Relaxed surfaces of Cu2ZnGeSe4 (I-42m)

Miller indices refer to the conventional cell with roughly a = 5.6 Å, c = 11.0 Å. A slab's termination, or an adsorbate's site, needn't be the most stable one. Unless it was free, the lattice is the bulk crystal's, which may come from another functional.

A (001) slab (6 Cu, 3 Ge, 12 Se and 3 Zn atoms), relaxed in r2SCAN+rVV10:
24
Lattice="5.5513 0 0 0 5.5513 0 0 0 30.8543" pbc="T T F"
Cu 0 2.776 8.18
Se 1.506 1.158 8.372
Se 4.045 4.393 8.372
Zn 2.776 2.776 9.795
Ge 0 0 9.862
Se 4.196 1.382 11.298
Se 1.355 4.169 11.298
Cu 2.776 0 12.616
Cu 0 2.776 12.663
Se 1.419 1.408 13.987
Se 4.132 4.143 13.987
Zn 0 0 15.427
Ge 2.776 2.776 15.427
Se 4.132 1.408 16.867
Se 1.419 4.143 16.867
Cu 2.776 0 18.238
Cu 0 2.776 18.192
Se 1.355 1.382 19.556
Se 4.196 4.169 19.556
Ge 0 0 20.993
Zn 2.776 2.776 21.059
Se 4.045 1.158 22.482
Se 1.506 4.393 22.482
Cu 0 2.776 22.674

A (110) slab (6 Cu, 3 Ge, 12 Se and 3 Zn atoms), relaxed in r2SCAN+rVV10 with the first 8 atoms held:
24
Lattice="6.8154 0 0 -2.2937 6.4178 0 0 0 23.9901" pbc="T T F"
Cu 3.408 0 11.032
Se 5.638 0.83 10.995
Cu -1.147 3.209 11.032
Se 1.083 4.039 11.069
Zn 0 0 12.995
Se 2.329 0.805 12.995
Ge 2.261 3.209 12.995
Se 4.548 3.954 12.995
Se 1.231 3.934 6.828
Se 5.689 0.794 7.098
Cu -0.748 3.067 7.617
Cu 1.381 6.09 7.617
Zn 2.146 3.289 8.911
Ge 6.787 0.02 9.025
Se 2.255 0.794 9.094
Se 4.533 4.027 9.094
Se 1.095 4.031 14.93
Cu 3.432 0.047 15.002
Se 5.69 0.793 14.993
Cu 5.633 3.171 15.002
Zn 2.681 2.913 16.439
Se 2.348 0.634 17.042
Se 4.715 3.993 17.042
Ge 6.759 0.04 17.129

A (001) slab (8 Cu, 4 Ge, 16 Se and 4 Zn atoms), relaxed in r2SCAN+rVV10 with the first 10 atoms held:
32
Lattice="5.5513 0 0 0 5.5513 0 0 0 36.4257" pbc="T T F"
Zn 0 0 15.427
Ge 2.776 2.776 15.427
Se 4.138 1.414 16.868
Se 1.414 4.138 16.868
Cu 2.776 0 18.213
Cu 0 2.776 18.213
Se 1.362 1.362 19.558
Se 4.189 4.189 19.558
Ge 0 0 20.999
Zn 2.776 2.776 20.999
Cu 0 2.776 8.18
Se 1.506 1.158 8.372
Se 4.045 4.393 8.372
Zn 2.776 2.776 9.795
Ge 0 0 9.862
Se 4.196 1.382 11.298
Se 1.355 4.169 11.298
Cu 2.776 0 12.616
Cu 0 2.776 12.663
Se 1.419 1.408 13.987
Se 4.132 4.143 13.987
Se 4.195 1.368 22.439
Se 1.356 4.184 22.439
Cu 2.776 0 23.763
Cu 0 2.776 23.809
Se 1.421 1.393 25.128
Se 4.131 4.158 25.128
Zn 0 0 26.631
Ge 2.776 2.776 26.564
Se 4.282 1.618 28.053
Se 1.27 3.934 28.053
Cu 2.776 0 28.246
